Relaxed surfaces of Ir3YLa5 (Cm)

Miller indices refer to the conventional cell with roughly a = 7.4 Å, b = 12.9 Å, c = 6.5 Å, beta = 112.5°. A slab's termination, or an adsorbate's site, needn't be the most stable one. Unless it was free, the lattice is the bulk crystal's, which may come from another functional.

A (001) slab with O added as an adsorbate (6 Ir, 10 La, 1 O and 2 Y atoms), relaxed in RPBE with the first 9 atoms held:
19
Lattice="-3.7311 6.4642 0 -7.4652 0 0 0 0 24.9687" pbc="T T F"
La -3.752 2.146 6.586
La -7.447 4.323 6.586
Y -0.023 0.039 6.738
Ir -2.495 4.322 7.983
Ir -2.499 0.016 8.052
Ir -6.229 2.172 8.052
La -1.265 2.192 9.541
La -4.935 4.34 9.53
La -8.755 6.444 9.53
La -2.508 0.03 12.908
La -6.236 2.186 12.908
Y -2.505 4.339 12.94
Ir -4.986 0.044 14.307
Ir -1.253 2.171 14.309
Ir -5.009 4.339 14.307
La -3.585 2.47 15.957
La -7.81 4.34 15.957
La -3.584 6.209 15.953
O -2.505 4.34 16.877

A (001) slab with O added as an adsorbate (6 Ir, 10 La, 1 O and 2 Y atoms), relaxed in RPBE with the first 9 atoms held:
19
Lattice="-3.7311 6.4642 0 -7.4652 0 0 0 0 24.9687" pbc="T T F"
La -3.752 2.146 6.586
La -7.447 4.323 6.586
Y -0.023 0.039 6.738
Ir -2.495 4.322 7.983
Ir -2.499 0.016 8.052
Ir -6.229 2.172 8.052
La -1.265 2.192 9.541
La -4.935 4.34 9.53
La -8.755 6.444 9.53
La -6.229 2.17 12.842
La -2.502 0.011 12.916
Y -2.498 4.324 13.006
Ir -1.278 2.167 14.313
Ir -4.974 4.342 14.318
Ir -8.707 6.457 14.317
La -7.307 0.279 15.956
La -4.06 2.18 15.96
La -7.33 4.039 15.96
O -6.232 2.166 16.854

A (001) slab with O added as an adsorbate (6 Ir, 10 La, 1 O and 2 Y atoms), relaxed in RPBE with the first 9 atoms held:
19
Lattice="-3.7311 6.4642 0 -7.4652 0 0 0 0 24.9687" pbc="T T F"
La -0.009 0.015 6.612
La -3.715 2.169 6.609
La -7.485 4.302 6.609
Ir -4.982 0.004 8.03
Ir -4.977 4.316 8.03
Ir -1.251 2.167 8.075
Y -2.51 4.348 9.443
La -6.194 2.157 9.541
La -6.235 6.442 9.541
La -1.282 2.221 12.803
La -4.913 4.335 12.902
La -8.761 6.422 12.902
Ir -2.503 0 14.227
Ir -6.213 2.167 14.227
Ir -2.524 4.373 14.453
Y -0.206 0.358 15.821
La -3.396 2.106 15.952
La -7.59 3.994 15.952
O -1.188 2.058 16.807

A (001) slab (6 Ir, 10 La and 2 Y atoms), relaxed in RPBE with the first 9 atoms held:
18
Lattice="-3.7311 6.4642 0 -7.4652 0 0 0 0 24.9687" pbc="T T F"
La -0.009 0.015 6.612
La -3.715 2.169 6.609
La -7.485 4.302 6.609
Ir -4.982 0.004 8.03
Ir -4.977 4.316 8.03
Ir -1.251 2.167 8.075
Y -2.51 4.348 9.443
La -6.194 2.157 9.541
La -6.235 6.442 9.541
La -1.262 2.187 12.889
La -4.943 4.318 12.897
La -8.732 6.44 12.897
Ir -2.494 0.006 14.38
Ir -6.223 2.163 14.38
Ir -2.489 4.313 14.437
Y -0.015 0.026 15.689
La -3.746 2.142 15.846
La -7.446 4.315 15.846

A (001) slab with OH added as an adsorbate (1 H, 6 Ir, 10 La, 1 O and 2 Y atoms), relaxed in RPBE with the first 9 atoms held:
20
Lattice="-3.7311 6.4642 0 -7.4652 0 0 0 0 24.9687" pbc="T T F"
La -3.752 2.146 6.586
La -7.447 4.323 6.586
Y -0.023 0.039 6.738
Ir -2.495 4.322 7.983
Ir -2.499 0.016 8.052
Ir -6.229 2.172 8.052
La -1.265 2.192 9.541
La -4.935 4.34 9.53
La -8.755 6.444 9.53
La -2.501 0.016 12.896
La -6.227 2.174 12.896
Y -9.962 4.327 12.946
Ir -4.986 0.016 14.335
Ir -8.718 2.172 14.331
Ir -4.983 4.326 14.335
La -3.644 2.335 15.879
La -7.663 4.325 15.879
La -11.11 6.316 15.877
O -9.96 4.324 17.209
H -9.96 4.325 18.184

A (001) slab with OH added as an adsorbate (1 H, 6 Ir, 10 La, 1 O and 2 Y atoms), relaxed in RPBE with the first 9 atoms held:
20
Lattice="-3.7311 6.4642 0 -7.4652 0 0 0 0 24.9687" pbc="T T F"
La -3.752 2.146 6.586
La -7.447 4.323 6.586
Y -0.023 0.039 6.738
Ir -2.495 4.322 7.983
Ir -2.499 0.016 8.052
Ir -6.229 2.172 8.052
La -1.265 2.192 9.541
La -4.935 4.34 9.53
La -8.755 6.444 9.53
La -2.5 0.012 12.9
La -6.226 2.17 12.852
Y -2.496 4.323 13.001
Ir -4.985 0.007 14.345
Ir -1.257 2.171 14.341
Ir -4.979 4.325 14.345
La -7.376 0.159 15.882
La -3.916 2.178 15.885
La -7.395 4.163 15.883
O -6.229 2.167 17.189
H -6.228 2.165 18.164

A (001) slab with OH added as an adsorbate (1 H, 6 Ir, 10 La, 1 O and 2 Y atoms), relaxed in RPBE with the first 9 atoms held:
20
Lattice="-3.7311 6.4642 0 -7.4652 0 0 0 0 24.9687" pbc="T T F"
La -0.009 0.015 6.612
La -3.715 2.169 6.609
La -7.485 4.302 6.609
Ir -4.982 0.004 8.03
Ir -4.977 4.316 8.03
Ir -1.251 2.167 8.075
Y -2.51 4.348 9.443
La -6.194 2.157 9.541
La -6.235 6.442 9.541
La -4.908 4.375 12.846
La -1.323 2.185 12.871
La -8.699 6.386 12.881
Ir -6.234 2.145 14.189
Ir -2.496 4.309 14.431
Ir -6.221 6.46 14.366
Y -7.468 0.048 15.609
La -3.912 2.264 15.917
La -7.259 4.23 15.914
O -5.444 3.493 17.446
H -5.227 3.864 18.317

A (001) slab with OH added as an adsorbate (1 H, 6 Ir, 10 La, 1 O and 2 Y atoms), relaxed in RPBE with the first 9 atoms held:
20
Lattice="-3.7311 6.4642 0 -7.4652 0 0 0 0 24.9687" pbc="T T F"
La -0.009 0.015 6.612
La -3.715 2.169 6.609
La -7.485 4.302 6.609
Ir -4.982 0.004 8.03
Ir -4.977 4.316 8.03
Ir -1.251 2.167 8.075
Y -2.51 4.348 9.443
La -6.194 2.157 9.541
La -6.235 6.442 9.541
La -8.726 2.196 12.881
La -4.95 4.319 12.887
La -8.747 6.434 12.891
Ir -2.488 0.031 14.323
Ir -6.219 2.135 14.342
Ir -2.532 4.311 14.405
Y -0.031 0.025 15.642
La -3.757 2.13 15.799
La -7.453 4.331 16.033
O -7.377 4.49 18.218
H -7.363 4.534 19.183
